Relaxed structures: F-43m TbNiSb(110) on F-43m AlP(110)

3 cells of TbNiSb(110) on 4 of AlP(110), with [1-1-2] along [1-10]; the film is strained by −0.1% and −0.1% in the plane and +0.2% along its normal. The learned potential PET-MAD placed the film on the substrate, for up to three pairs of terminations. DFT then relaxed up to 6 Å on each side of the interface, with the rest of the substrate held and the rest of the film rigid, and the same atoms of each slab alone.

The interface (40 Al, 30 Ni, 40 P, 30 Sb and 30 Tb atoms), relaxed in r2SCAN+rVV10:
170
Lattice="7.7267 0 0 0 10.9272 0 0 0 53.76" pbc="T T F"
P 3.858 1.223 6.941
P 7.722 1.223 6.941
P 3.858 6.686 6.941
P 7.722 6.686 6.941
Al 1.927 2.326 7.548
Al 5.791 2.326 7.548
Al 1.927 7.79 7.548
Al 5.791 7.79 7.548
Al 3.863 0.003 8.963
Al 7.726 0.003 8.963
Al 3.863 5.467 8.963
Al 7.726 5.467 8.963
P 1.93 4.099 9.057
P 5.793 4.099 9.057
P 1.93 9.562 9.057
P 5.793 9.562 9.057
P 0 1.342 10.956
P 3.863 1.342 10.956
Al 1.933 2.717 10.995
Al 5.796 2.717 10.995
P 0 6.806 10.956
P 3.863 6.806 10.956
Al 1.933 8.181 10.995
Al 5.796 8.181 10.995
Al 0 0 12.903
Al 3.863 0 12.903
P 1.932 4.098 12.903
P 5.795 4.098 12.903
Al 0 5.464 12.903
Al 3.863 5.464 12.903
P 1.932 9.561 12.903
P 5.795 9.561 12.903
P 0 1.366 14.834
P 3.863 1.366 14.834
Al 1.932 2.732 14.834
Al 5.795 2.732 14.834
P 0 6.83 14.834
P 3.863 6.83 14.834
Al 1.932 8.195 14.834
Al 5.795 8.195 14.834
Al 0 0 16.766
Al 3.863 0 16.766
P 1.932 4.098 16.766
P 5.795 4.098 16.766
Al 0 5.464 16.766
Al 3.863 5.464 16.766
P 1.932 9.561 16.766
P 5.795 9.561 16.766
P 0 1.366 18.698
P 3.863 1.366 18.698
Al 1.932 2.732 18.698
Al 5.795 2.732 18.698
P 0 6.83 18.698
P 3.863 6.83 18.698
Al 1.932 8.195 18.698
Al 5.795 8.195 18.698
P 1.948 4.088 20.61
P 5.804 4.139 20.645
Al 0.032 5.477 20.628
P 1.946 9.609 20.622
Al 3.909 10.924 20.619
Al 7.666 10.871 20.595
Al 3.859 5.488 20.661
P 5.766 9.47 20.668
Al 1.869 2.533 22.39
P 7.605 1.312 22.472
P 3.932 1.37 22.532
P 0.109 6.946 22.514
Al 5.793 2.845 22.633
Al 5.787 8.096 22.628
Al 1.995 8.368 22.624
P 3.778 6.81 22.68
Al 0.259 5.423 24.239
P 1.724 3.603 24.386
Al 3.498 5.133 24.387
Al 4.029 0.074 24.502
P 5.789 4.442 24.467
Al 7.624 0.275 24.596
P 5.863 9.473 24.562
P 2.04 9.614 24.658
Tb 4.429 7.632 26.422
Tb 7.336 3.544 26.518
Ni 4.596 4.742 26.467
Sb 4.601 1.876 26.702
Sb 1.79 5.939 26.654
Ni 1.83 8.53 26.719
Tb 1.936 0.342 26.8
Ni 7.088 0.971 26.856
Sb 7.114 9.355 26.96
Sb 5.751 5.624 28.713
Tb 3.198 3.832 28.786
Ni 5.675 8.326 28.82
Ni 0.611 4.724 28.868
Sb 3.146 9.269 28.896
Ni 3.194 1.131 29.003
Sb 0.598 2.002 29.005
Tb 0.568 7.439 29.002
Tb 5.693 0.168 29.05
Tb 7.017 3.858 31.111
Ni 4.437 4.722 31.09
Sb 1.895 5.611 31.126
Tb 4.461 7.434 31.105
Tb 1.895 0.165 31.167
Ni 7.046 1.109 31.198
Sb 4.442 2.038 31.165
Ni 1.896 8.356 31.162
Sb 7.029 9.274 31.172
Tb 5.743 0.175 33.37
Ni 3.168 1.086 33.37
Sb 0.592 1.997 33.37
Tb 3.168 3.818 33.37
Ni 0.592 4.728 33.37
Sb 5.743 5.639 33.37
Tb 0.592 7.46 33.37
Ni 5.743 8.371 33.37
Sb 3.168 9.281 33.37
Tb 1.88 0.175 35.607
Ni 7.031 1.086 35.607
Sb 4.455 1.997 35.607
Tb 7.031 3.818 35.607
Ni 4.455 4.728 35.607
Sb 1.88 5.639 35.607
Tb 4.455 7.46 35.607
Ni 1.88 8.371 35.607
Sb 7.031 9.281 35.607
Tb 5.743 0.175 37.844
Ni 3.168 1.086 37.844
Sb 0.592 1.997 37.844
Tb 3.168 3.818 37.844
Ni 0.592 4.728 37.844
Sb 5.743 5.639 37.844
Tb 0.592 7.46 37.844
Ni 5.743 8.371 37.844
Sb 3.168 9.281 37.844
Tb 1.88 0.175 40.081
Ni 7.031 1.086 40.081
Sb 4.455 1.997 40.081
Tb 7.031 3.818 40.081
Ni 4.455 4.728 40.081
Sb 1.88 5.639 40.081
Tb 4.455 7.46 40.081
Ni 1.88 8.371 40.081
Sb 7.031 9.281 40.081
Tb 5.743 0.175 42.318
Ni 3.168 1.086 42.318
Sb 0.592 1.997 42.318
Tb 3.168 3.818 42.318
Ni 0.592 4.728 42.318
Sb 5.743 5.639 42.318
Tb 0.592 7.46 42.318
Ni 5.743 8.371 42.318
Sb 3.168 9.281 42.318
Tb 1.874 0.172 44.545
Tb 7.025 3.815 44.545
Tb 4.449 7.457 44.545
Ni 7.011 1.074 44.551
Sb 4.464 2.004 44.565
Ni 4.436 4.716 44.551
Sb 1.889 5.646 44.565
Ni 1.86 8.358 44.551
Sb 7.04 9.289 44.565
Ni 3.115 1.054 46.603
Ni 0.54 4.697 46.603
Ni 5.691 8.339 46.603
Tb 5.777 0.201 46.798
Tb 3.201 3.844 46.798
Tb 0.626 7.486 46.798
Sb 0.639 2.034 46.851
Sb 5.79 5.676 46.851
Sb 3.214 9.318 46.851

The strained slab of F-43m TbNiSb(110) alone (30 Ni, 30 Sb and 30 Tb atoms), relaxed in r2SCAN+rVV10:
90
Lattice="7.7267 0 0 0 10.9272 0 0 0 33.6" pbc="T T F"
Sb 4.5 2.021 6.679
Sb 1.924 5.664 6.679
Sb 7.075 9.306 6.679
Tb 1.908 0.191 6.76
Tb 7.059 3.834 6.76
Tb 4.484 7.476 6.76
Ni 7.021 1.073 6.968
Ni 4.445 4.715 6.968
Ni 1.869 8.358 6.968
Tb 5.754 0.176 8.976
Ni 3.125 1.046 8.97
Sb 0.618 2.01 8.963
Tb 3.179 3.819 8.976
Ni 0.549 4.688 8.97
Sb 5.769 5.652 8.963
Tb 0.603 7.461 8.976
Ni 5.7 8.331 8.97
Sb 3.194 9.295 8.963
Tb 1.885 0.171 11.205
Ni 7.05 1.09 11.219
Sb 4.46 1.993 11.212
Tb 7.036 3.813 11.205
Ni 4.474 4.733 11.219
Sb 1.885 5.636 11.212
Tb 4.46 7.456 11.205
Ni 1.899 8.375 11.219
Sb 7.036 9.278 11.212
Tb 5.756 0.177 13.436
Ni 3.181 1.087 13.436
Sb 0.605 1.998 13.436
Tb 3.181 3.819 13.436
Ni 0.605 4.73 13.436
Sb 5.756 5.64 13.436
Tb 0.605 7.462 13.436
Ni 5.756 8.372 13.436
Sb 3.181 9.283 13.436
Tb 1.893 0.177 15.673
Ni 7.044 1.087 15.673
Sb 4.468 1.998 15.673
Tb 7.044 3.819 15.673
Ni 4.468 4.73 15.673
Sb 1.893 5.64 15.673
Tb 4.468 7.462 15.673
Ni 1.893 8.372 15.673
Sb 7.044 9.283 15.673
Tb 5.756 0.177 17.91
Ni 3.181 1.087 17.91
Sb 0.605 1.998 17.91
Tb 3.181 3.819 17.91
Ni 0.605 4.73 17.91
Sb 5.756 5.64 17.91
Tb 0.605 7.462 17.91
Ni 5.756 8.372 17.91
Sb 3.181 9.283 17.91
Tb 1.893 0.177 20.147
Ni 7.044 1.087 20.147
Sb 4.468 1.998 20.147
Tb 7.044 3.819 20.147
Ni 4.468 4.73 20.147
Sb 1.893 5.64 20.147
Tb 4.468 7.462 20.147
Ni 1.893 8.372 20.147
Sb 7.044 9.283 20.147
Tb 5.756 0.177 22.384
Ni 3.181 1.087 22.384
Sb 0.605 1.998 22.384
Tb 3.181 3.819 22.384
Ni 0.605 4.73 22.384
Sb 5.756 5.64 22.384
Tb 0.605 7.462 22.384
Ni 5.756 8.372 22.384
Sb 3.181 9.283 22.384
Tb 1.887 0.174 24.611
Ni 7.024 1.075 24.617
Sb 4.477 2.005 24.631
Tb 7.038 3.816 24.611
Ni 4.449 4.717 24.617
Sb 1.902 5.647 24.631
Tb 4.462 7.459 24.611
Ni 1.873 8.36 24.617
Sb 7.053 9.29 24.631
Ni 3.128 1.056 26.669
Ni 0.553 4.698 26.669
Ni 5.704 8.34 26.669
Tb 5.79 0.202 26.864
Sb 0.652 2.035 26.917
Tb 3.214 3.845 26.864
Sb 5.803 5.677 26.917
Tb 0.639 7.487 26.864
Sb 3.227 9.32 26.917
